Relaxed structures from a DFT study of randomly placed interstitial O atoms in W (Im-3m); 3.0 per 100 lattice sites

They can include metastable forms, forms that only their symmetry keeps from distorting, and reference structures, such as a clean host or a free molecule. Many lattices were held, and may come from another functional. Learned potentials proposed many of the starting structures, and made any amorphous part.

A periodic cell (6 O and 200 W atoms), relaxed in PBEsol with the lattice free:
206
Lattice="-3.1558 -6.3032 -12.7006 3.1511 -12.6081 6.3523 -14.2173 -1.5824 4.77" pbc="T T T"
W -3.165 -6.317 -12.686
W -4.737 -7.885 -11.106
W -6.311 -9.451 -9.521
W -3.158 -9.444 -9.531
W -6.312 -6.318 -9.522
W -3.151 -6.307 -9.521
W -7.889 -10.985 -7.957
W -4.723 -4.736 -7.954
W -1.607 -14.178 -7.902
W -4.713 -10.998 -7.946
W -1.607 -10.996 -7.895
W -14.217 -7.899 -7.907
W -11.04 -7.894 -7.912
W -7.885 -7.88 -7.929
W -4.731 -7.869 -7.936
W -3.189 -15.76 -6.355
O -7.901 -13.433 -6.358
W -12.624 -12.475 -6.35
W -9.641 -12.529 -6.362
W -6.146 -12.545 -6.35
W -6.315 -6.3 -6.354
W -3.145 -6.303 -6.358
W -6.276 -15.79 -6.337
W -3.145 -12.595 -6.335
W -15.799 -9.454 -6.338
W -12.645 -9.433 -6.334
W -9.469 -9.44 -6.338
W -6.308 -9.439 -6.35
W -3.155 -9.426 -6.345
W -12.603 -6.323 -6.302
W -9.463 -6.308 -6.331
W -4.736 -17.347 -4.761
W -4.733 -14.18 -4.755
W -1.584 -14.169 -4.753
W -11.067 -10.982 -4.753
W -4.709 -10.996 -4.756
W -1.584 -11.008 -4.761
W -7.883 -7.876 -4.767
W -4.733 -7.869 -4.764
W -1.583 -7.863 -4.77
W -7.941 -4.764 -4.753
W -4.691 -4.796 -4.768
W -1.582 -4.711 -4.772
W -1.608 -17.364 -4.743
W -7.879 -17.345 -4.729
W -10.992 -14.16 -4.744
W -14.227 -11.018 -4.747
W -7.886 -10.98 -4.747
W -14.216 -7.878 -4.745
W -11.045 -7.877 -4.748
W -7.878 -14.237 -4.573
W -14.294 -14.146 -4.546
W -12.627 -15.706 -3.339
W -6.317 -18.931 -3.151
W -6.299 -15.783 -3.151
W -3.161 -15.764 -3.237
W -0.008 -15.758 -3.172
W -12.635 -12.588 -3.164
W -9.469 -12.595 -3.175
W -6.304 -12.585 -3.193
W -3.153 -12.594 -3.185
W -15.796 -9.448 -3.17
W -12.643 -9.44 -3.168
W -9.466 -9.438 -3.178
W -6.309 -9.436 -3.186
W -3.157 -9.431 -3.171
W -0.046 -9.445 -3.206
W -15.789 -6.304 -3.163
W -12.632 -6.3 -3.162
W -9.47 -6.293 -3.175
W -6.322 -6.289 -3.166
W -3.155 -6.298 -3.176
W -9.449 -18.953 -3.082
W -9.467 -15.778 -3.122
W -0.02 -12.589 -3.137
W -3.134 -3.144 -3.144
W -6.381 -3.139 -2.886
W -14.396 -17.408 -1.553
W -7.861 -17.355 -1.556
W -4.743 -17.363 -1.619
O -12.644 -16.517 -1.56
W -7.879 -14.198 -1.562
W -4.747 -14.172 -1.629
W -1.574 -14.174 -1.597
W -11.031 -14.133 -1.568
W -14.216 -11.012 -1.587
W -11.053 -11.011 -1.643
W -7.883 -11.024 -1.614
W -4.729 -11.016 -1.607
W -1.589 -11.012 -1.589
W -14.219 -7.868 -1.588
W -11.055 -7.87 -1.605
W -7.889 -7.866 -1.601
W -4.739 -7.865 -1.602
W -1.597 -7.866 -1.591
W -14.212 -4.722 -1.575
W -11.052 -4.738 -1.579
W -4.737 -4.729 -1.566
W -1.59 -4.712 -1.587
W -1.581 -1.574 -1.577
W -10.887 -17.401 -1.541
W -14.237 -14.133 -1.52
W -7.926 -4.743 -1.535
W -3.199 -15.774 -0.27
W -9.453 -12.613 -0.051
W -6.307 -12.611 -0.079
W -9.452 -9.434 -0.055
W -12.639 -18.956 0.045
W -9.474 -15.766 0.025
W -6.308 -15.774 -0.008
W 0.028 -15.75 -0.019
W -12.64 -12.599 0.002
W -3.156 -12.603 -0.025
W -0.002 -12.595 0.008
W -12.645 -9.438 -0.014
W -6.308 -9.447 -0.034
W -3.152 -9.448 -0.016
W -0.034 -9.446 0.026
W -12.643 -6.297 -0.003
W -9.485 -6.306 0
W -6.318 -6.3 0.003
W -3.161 -6.298 -0.004
W -0.03 -6.275 0.002
W -9.491 -3.161 0.026
W -3.159 -3.149 0.02
W -0.012 -3.15 0.004
W -6.325 -3.15 0.073
W -12.627 -15.697 0.216
W -10.99 -11.015 1.345
W -7.895 -11.034 1.534
W -4.715 -11.02 1.546
W -11.056 -7.877 1.519
W -4.732 -7.874 1.535
W -11.051 -17.341 1.618
W -7.903 -17.333 1.606
O -2.679 -15.729 1.6
W -11.035 -14.157 1.629
W -7.912 -14.212 1.556
W -4.758 -14.179 1.554
W 1.586 -14.178 1.601
W -1.516 -14.089 1.596
W -1.571 -11.021 1.584
W 1.582 -11.04 1.615
W -14.25 -7.853 1.568
W -7.893 -7.879 1.567
W -1.589 -7.858 1.578
W -14.234 -4.72 1.591
W -11.07 -4.737 1.592
W -7.903 -4.731 1.598
W -4.737 -4.729 1.591
W -1.596 -4.721 1.593
W -7.879 -1.608 1.645
W -4.733 -1.583 1.604
W -6.304 -12.663 2.876
W -6.307 -9.461 3.101
W -3.123 -9.458 3.125
W -12.741 -9.356 3.137
W -9.411 -9.435 3.147
W -12.67 -6.279 3.139
W -12.628 -15.764 3.226
W -9.474 -15.766 3.2
W -6.321 -15.758 3.184
W -12.687 -12.69 3.2
W -9.403 -12.642 3.174
W -3.152 -12.609 3.17
W 0.004 -12.596 3.189
O -11.622 -11 3.181
W -0.006 -9.45 3.182
W -9.482 -6.294 3.16
W -6.32 -6.299 3.159
W -3.148 -6.289 3.164
W -0.012 -6.293 3.181
W -12.653 -3.167 3.201
W -9.485 -3.165 3.198
W -6.3 -3.163 3.198
W -11.112 -7.876 4.517
W -4.726 -7.923 4.557
W -7.915 -11.046 4.742
W -7.854 -7.887 4.72
W -7.913 -4.695 4.746
W -11.059 -14.175 4.789
W -7.942 -14.242 4.773
W -4.752 -14.197 4.809
W -1.573 -14.17 4.79
O -6.192 -12.213 4.767
W 1.548 -11.054 4.774
W -4.632 -10.952 4.761
W -1.571 -11.034 4.767
W -1.578 -7.876 4.755
W -11.077 -4.733 4.763
W -11.008 -11.043 5.026
O -10.436 -7.902 6.34
W -9.486 -15.766 6.365
W -9.45 -12.651 6.407
W -3.158 -12.621 6.379
W -0.016 -12.613 6.362
W -9.362 -9.568 6.358
W -12.704 -9.471 6.373
W -6.311 -9.49 6.378
W -12.703 -6.269 6.357
W -6.325 -12.677 6.652
W -11.063 -14.194 7.967
W -7.915 -14.228 8.007
W -7.874 -11.067 7.999
W -11.076 -11.041 8.017
W -9.493 -12.664 9.546

A periodic cell (6 O and 200 W atoms), relaxed in PBEsol with the lattice free:
206
Lattice="0.0063 -6.3103 -12.6611 -12.6753 -6.2984 3.1656 -6.3405 12.6075 -6.3209" pbc="T T T"
W -6.333 6.285 -18.965
W -7.923 4.724 -17.395
W -9.547 0.036 -15.819
W -12.669 3.144 -15.811
W -9.53 3.165 -15.811
W -6.346 3.181 -15.801
W -6.337 6.288 -15.818
W -6.305 -0.002 -15.557
W -17.424 -1.567 -14.234
W -14.257 -1.567 -14.24
W -11.095 -1.57 -14.234
W -4.736 -1.603 -14.193
W -17.421 1.56 -14.227
W -14.246 1.563 -14.231
W -11.1 1.565 -14.245
W -7.938 1.577 -14.225
W -4.743 1.568 -14.241
W -11.09 4.723 -14.233
W -7.919 4.718 -14.247
W -7.921 -1.545 -14.006
W -3.181 -3.199 -12.652
W -12.681 -3.133 -12.657
W -15.836 -0.004 -12.654
W -12.677 -0.002 -12.652
W -3.164 -0.007 -12.652
W -12.679 3.143 -12.657
W -9.526 3.133 -12.673
W -6.321 3.13 -12.672
W -9.527 6.295 -12.663
W -6.315 6.299 -12.681
W -12.705 -6.3 -12.647
W -9.479 -6.299 -12.621
W -6.317 -6.312 -12.641
W -3.159 -6.326 -12.644
W -9.508 -3.153 -12.637
W -6.313 -3.17 -12.625
W -15.84 -3.125 -12.649
W -9.521 0.014 -12.621
W -6.322 0.007 -12.567
W -15.809 3.12 -12.636
W -6.347 9.443 -12.644
W -7.919 4.615 -11.18
W -14.266 -7.905 -11.061
W -7.907 -7.888 -11.061
W -4.755 -7.884 -11.065
W -4.749 -4.753 -11.061
W -1.581 -4.753 -11.064
W -14.277 -4.706 -11.094
W -11.076 -4.708 -11.089
W -7.907 -4.73 -11.054
W -1.768 -1.655 -11.066
W -17.42 -1.58 -11.078
W -14.258 -1.57 -11.078
W -11.093 -1.576 -11.085
W -4.778 -1.599 -11.055
W -17.424 1.569 -11.075
W -14.254 1.564 -11.074
W -11.105 1.572 -11.079
W -7.923 1.561 -11.072
W -4.739 1.56 -11.078
W -14.261 4.721 -11.074
W -11.116 4.714 -11.087
W -4.72 4.706 -11.111
W -7.919 7.88 -11.076
W -11.076 -7.892 -10.99
W -7.923 -1.583 -11.02
O -7.926 6.045 -9.772
W -12.674 -6.243 -9.658
W -12.668 -9.519 -9.503
W -9.465 -9.489 -9.494
W -9.492 -6.301 -9.491
W -6.329 -6.312 -9.486
W -3.168 -6.316 -9.482
W -15.828 -3.153 -9.498
W -9.496 -3.155 -9.489
W -6.331 -3.166 -9.481
W -3.192 -3.188 -9.466
W -12.672 -3.148 -9.502
W -15.824 -0.001 -9.508
W -12.673 0.004 -9.504
W -9.504 0.003 -9.497
W -6.33 -0.009 -9.48
W -3.169 -0.014 -9.486
W -9.545 3.128 -9.513
W -6.302 3.114 -9.527
W -15.837 3.158 -9.5
W -12.694 3.15 -9.501
W -12.757 6.305 -9.489
W -9.819 6.349 -9.458
W -6.023 6.344 -9.535
W -6.337 9.454 -9.499
W -11.089 -1.57 -7.992
W -7.941 4.708 -8.047
W -4.713 4.677 -7.956
W -10.884 -7.953 -7.889
W -7.88 -7.888 -7.913
O -12.665 -7.141 -7.912
W -1.579 -4.751 -7.907
W -14.277 -4.704 -7.914
W -11.063 -4.698 -7.925
W -7.904 -4.739 -7.911
W -4.751 -4.746 -7.904
W -14.244 -1.582 -7.935
W -7.913 -1.584 -7.913
W -4.748 -1.593 -7.91
W -1.587 -1.605 -7.903
W -4.735 1.549 -7.922
W -17.383 1.599 -7.943
W -14.257 1.585 -7.924
W -11.104 1.571 -7.938
W -7.91 1.576 -7.947
W -17.43 4.725 -7.906
W -14.271 4.731 -7.912
W -11.136 4.716 -7.911
W -11.156 7.905 -7.885
W -7.942 7.957 -7.875
W -6.344 6.263 -6.617
W -15.816 -3.172 -6.35
W -15.771 0.006 -6.352
W -12.678 0.005 -6.375
W -9.48 0.014 -6.372
W -6.321 3.137 -6.382
W -9.506 3.158 -6.365
W -9.539 6.322 -6.375
W -12.672 -9.514 -6.301
W -9.495 -6.304 -6.322
W -6.343 -6.313 -6.336
W -12.667 -3.16 -6.342
W -9.496 -3.156 -6.346
W -6.334 -3.157 -6.34
W -3.158 -3.173 -6.32
W -6.314 -0.01 -6.34
W -3.164 -0.033 -6.331
W -3.186 3.129 -6.324
W -15.834 3.174 -6.339
W -12.684 3.162 -6.341
W -15.846 6.304 -6.316
W -12.699 6.306 -6.316
W -9.529 9.47 -6.325
W -6.349 9.491 -6.346
W -12.67 -6.267 -6.152
W -11.077 -1.581 -5.038
W -7.948 4.712 -5.05
W -7.911 -4.74 -4.751
W -4.787 -4.717 -4.762
W -14.288 -1.595 -4.768
W -7.877 -1.584 -4.765
W -7.878 1.546 -4.793
W -4.717 1.535 -4.761
W -17.376 1.62 -4.755
W -14.273 1.596 -4.759
W -11.113 1.606 -4.813
W -11.112 4.745 -4.757
W -4.725 4.669 -4.763
O -6.349 6.867 -4.762
W -11.078 -7.895 -4.738
W -11.079 -4.751 -4.728
W -14.277 -4.742 -4.721
W -4.738 -1.595 -4.75
W -1.581 -1.594 -4.738
W -1.596 1.543 -4.733
W -17.433 4.739 -4.743
W -14.27 4.739 -4.749
W -14.261 7.868 -4.732
W -11.117 7.883 -4.735
W -8.049 7.932 -4.718
W -4.657 7.941 -4.747
W -9.523 -6.31 -3.161
W -9.393 -3.19 -3.156
W -3.176 -3.153 -3.161
W -6.325 -3.148 -3.165
O -11.092 -2.072 -3.154
W -15.928 -0.015 -3.167
W -13.012 0.028 -3.159
W -9.179 0.043 -3.166
W -6.24 -0.015 -3.161
W -3.139 -0.025 -3.155
O -11.1 0.315 -3.174
W -6.18 3.082 -3.183
W -3.148 3.127 -3.153
W -15.843 3.186 -3.164
W -12.712 3.193 -3.163
W -9.651 3.167 -3.173
O -7.89 4.102 -3.191
W -15.845 6.303 -3.155
W -12.692 6.305 -3.159
W -3.184 6.287 -3.151
W -12.677 -6.32 -3.127
W -12.78 -3.2 -3.146
W -11.092 -4.771 -1.561
W -7.921 -4.736 -1.568
W -14.294 -1.59 -1.554
W -7.884 -1.581 -1.558
W -4.745 -1.578 -1.573
W -1.582 -1.568 -1.584
W -4.724 1.545 -1.564
W -14.278 1.601 -1.568
W -1.585 1.551 -1.566
W -11.107 1.603 -1.521
W -7.887 1.561 -1.545
W -11.095 -1.586 -1.271
W -12.67 -6.314 0.018
W -12.678 -3.168 0.024
W -9.502 -3.163 0.029
W -6.343 -3.143 0.021
W -11.093 -4.737 1.603

A periodic cell (6 O and 200 W atoms), relaxed in PBEsol with the lattice free:
206
Lattice="-0.0034 12.6495 6.3049 0.0056 6.3378 -12.6358 -15.8221 0.0006 0.0074" pbc="T T T"
W -6.371 6.33 -12.598
W -4.656 7.909 -11.253
W -14.219 7.913 -11.065
W -11.074 7.917 -11.06
W -7.958 7.909 -11.077
W -1.533 7.878 -11.093
O -3.164 11.145 -10.073
W -6.378 6.149 -9.466
W -3.13 6.213 -9.499
W -15.782 6.282 -9.504
W -12.64 6.326 -9.484
W -9.496 6.328 -9.475
O -5.546 7.931 -9.496
W -3.078 9.253 -9.505
W -15.771 9.482 -9.534
W -12.639 9.489 -9.487
W -9.508 9.496 -9.481
W -6.421 9.686 -9.476
W -1.555 7.655 -7.952
W -14.222 4.745 -7.901
W -7.93 4.721 -7.881
W -4.745 4.729 -7.881
W -1.572 4.686 -7.902
W -11.071 4.754 -7.89
W -14.227 7.889 -7.914
W -11.07 7.906 -7.907
W -7.959 7.909 -7.874
W -14.211 11.073 -7.943
W -11.08 11.077 -7.907
W -7.973 11.103 -7.889
W -1.494 11.327 -7.909
W -11.077 14.246 -7.905
W -8.002 14.244 -7.904
W -14.157 14.253 -7.915
W -5.075 14.269 -7.924
W -1.278 14.358 -7.945
W -4.83 11.059 -7.829
W -4.709 7.869 -7.71
O -3.17 13.995 -7.548
O -1.633 9.491 -7.27
W -12.649 3.171 -6.315
W -9.499 3.18 -6.308
W -3.163 3.164 -6.308
W -15.794 6.298 -6.302
W -12.642 6.322 -6.324
W -9.499 6.331 -6.315
W -6.348 6.312 -6.304
W -3.148 6.29 -6.278
W -15.699 9.444 -6.304
W -12.623 9.464 -6.349
W -9.5 9.483 -6.321
W -6.373 9.49 -6.309
W -6.375 12.639 -6.297
W -15.794 12.664 -6.309
W -12.637 12.663 -6.328
W -9.513 12.655 -6.31
W -15.758 15.848 -6.309
W -12.637 15.835 -6.326
W -9.514 15.833 -6.333
W -6.396 15.807 -6.283
W -3.147 15.813 -6.311
W -3.1 18.949 -6.33
W -3.292 9.485 -6.199
W -3.191 12.528 -6.188
W -14.198 11.021 -4.896
W -14.206 14.289 -4.758
W -11.047 14.259 -4.758
W -7.94 17.384 -4.75
W -4.744 17.382 -4.761
W -1.571 17.377 -4.765
W -14.224 4.743 -4.74
W -11.073 4.747 -4.736
W -4.751 4.746 -4.725
W -1.562 4.728 -4.736
W -7.921 4.75 -4.735
W -14.211 7.887 -4.731
W -11.072 7.9 -4.744
W -7.92 7.902 -4.726
W -4.778 7.885 -4.676
W -1.571 7.871 -4.694
W -11.067 11.063 -4.749
W -7.928 11.064 -4.731
W -4.802 11.05 -4.678
W -1.577 11.064 -4.678
W -7.946 14.233 -4.729
W -4.785 14.219 -4.708
W -1.586 14.256 -4.734
W -14.212 17.408 -4.749
W -11.071 17.408 -4.746
W -15.801 3.169 -3.164
W -12.647 3.165 -3.163
W -9.499 3.169 -3.156
W -6.346 3.175 -3.171
W -3.145 3.18 -3.167
W -15.806 6.315 -3.154
W -12.652 6.317 -3.159
W -9.501 6.328 -3.168
W -6.341 6.322 -3.15
W -3.159 6.318 -3.152
W -12.623 9.445 -3.162
W -0.006 9.434 -3.156
W -9.494 9.489 -3.165
W -12.451 12.711 -3.157
W -9.464 12.655 -3.156
W -0.196 12.716 -3.162
W -15.809 15.815 -3.164
W -12.644 15.827 -3.168
W -9.494 15.82 -3.163
W -6.342 15.78 -3.157
W -3.18 15.786 -3.165
W -6.355 9.48 -3.143
W -3.177 9.475 -3.137
O -14.238 11.921 -3.149
W -6.353 12.643 -3.145
W -3.213 12.645 -3.135
W -14.219 1.581 -1.585
W -11.076 1.588 -1.582
W -7.927 1.59 -1.586
W -1.55 1.591 -1.595
W -4.748 1.794 -1.576
W -14.223 4.745 -1.588
W -11.074 4.745 -1.585
W -7.928 4.755 -1.591
W -4.746 4.793 -1.583
W -1.562 4.758 -1.588
W -14.228 7.901 -1.587
W -11.074 7.901 -1.588
W -7.925 7.914 -1.586
W -4.757 7.918 -1.573
W -1.58 7.905 -1.582
W -11.069 11.065 -1.578
W -7.922 11.072 -1.584
W -4.764 11.074 -1.574
W -1.585 11.056 -1.572
W -7.917 14.238 -1.579
W -4.759 14.229 -1.583
W -1.616 14.244 -1.576
W -14.231 14.285 -1.562
W -11.044 14.263 -1.575
W -14.227 11.008 -1.417
W -12.642 0.005 -0.006
W -9.51 0.009 0.001
W -15.785 3.156 -0.031
W -12.649 3.161 -0.008
W -9.505 3.163 -0.008
W -6.373 3.196 -0.005
W -3.114 3.188 -0.043
W -15.793 6.332 -0.016
W -12.65 6.32 -0.015
W -9.51 6.329 -0.02
W -6.363 6.346 -0.02
W -3.167 6.361 -0.03
W -15.817 9.47 0.009
W -12.637 9.468 0.014
W -9.506 9.487 -0.018
W -6.347 9.491 -0.011
W -3.172 9.495 -0.017
W -15.812 12.665 -0.013
W -12.643 12.663 -0.005
W -9.502 12.655 -0.012
W -6.344 12.654 -0.011
W -3.172 12.656 -0.011
W -15.809 15.816 -0.015
W -6.335 15.81 -0.005
W -1.444 4.746 1.533
W -4.882 4.776 1.531
W -7.956 11.076 1.543
W -4.754 11.066 1.528
W -1.548 11.077 1.542
W -1.548 14.248 1.541
W -4.754 14.256 1.528
W -14.209 4.734 1.559
W -11.086 4.741 1.569
W -7.978 4.773 1.559
W -14.207 7.908 1.561
W -11.074 7.903 1.57
W -7.949 7.916 1.559
W -4.778 7.93 1.562
W -1.57 7.926 1.555
W -14.217 11.089 1.586
W -11.077 11.077 1.568
W -14.227 14.243 1.573
W -11.075 14.242 1.567
W -7.943 14.253 1.552
W -12.644 6.32 3.143
W -9.525 6.332 3.145
W -15.759 6.357 3.122
W -6.399 6.357 3.137
W -15.749 9.529 3.12
W -12.639 9.497 3.142
W -9.516 9.496 3.143
W -6.406 9.518 3.119
W -3.151 9.583 3.06
W -15.775 12.662 3.14
W -12.648 12.662 3.146
W -9.528 12.661 3.145
W -6.5 12.659 3.096
W -2.987 12.68 3.089
W -3.178 6.618 3.273
O -4.74 12.635 3.997
W -14.21 11.083 4.733
W -11.08 11.075 4.727
W -7.945 11.069 4.736
W -1.555 11.066 4.71
W -4.764 10.846 4.782
W -15.787 12.64 6.289
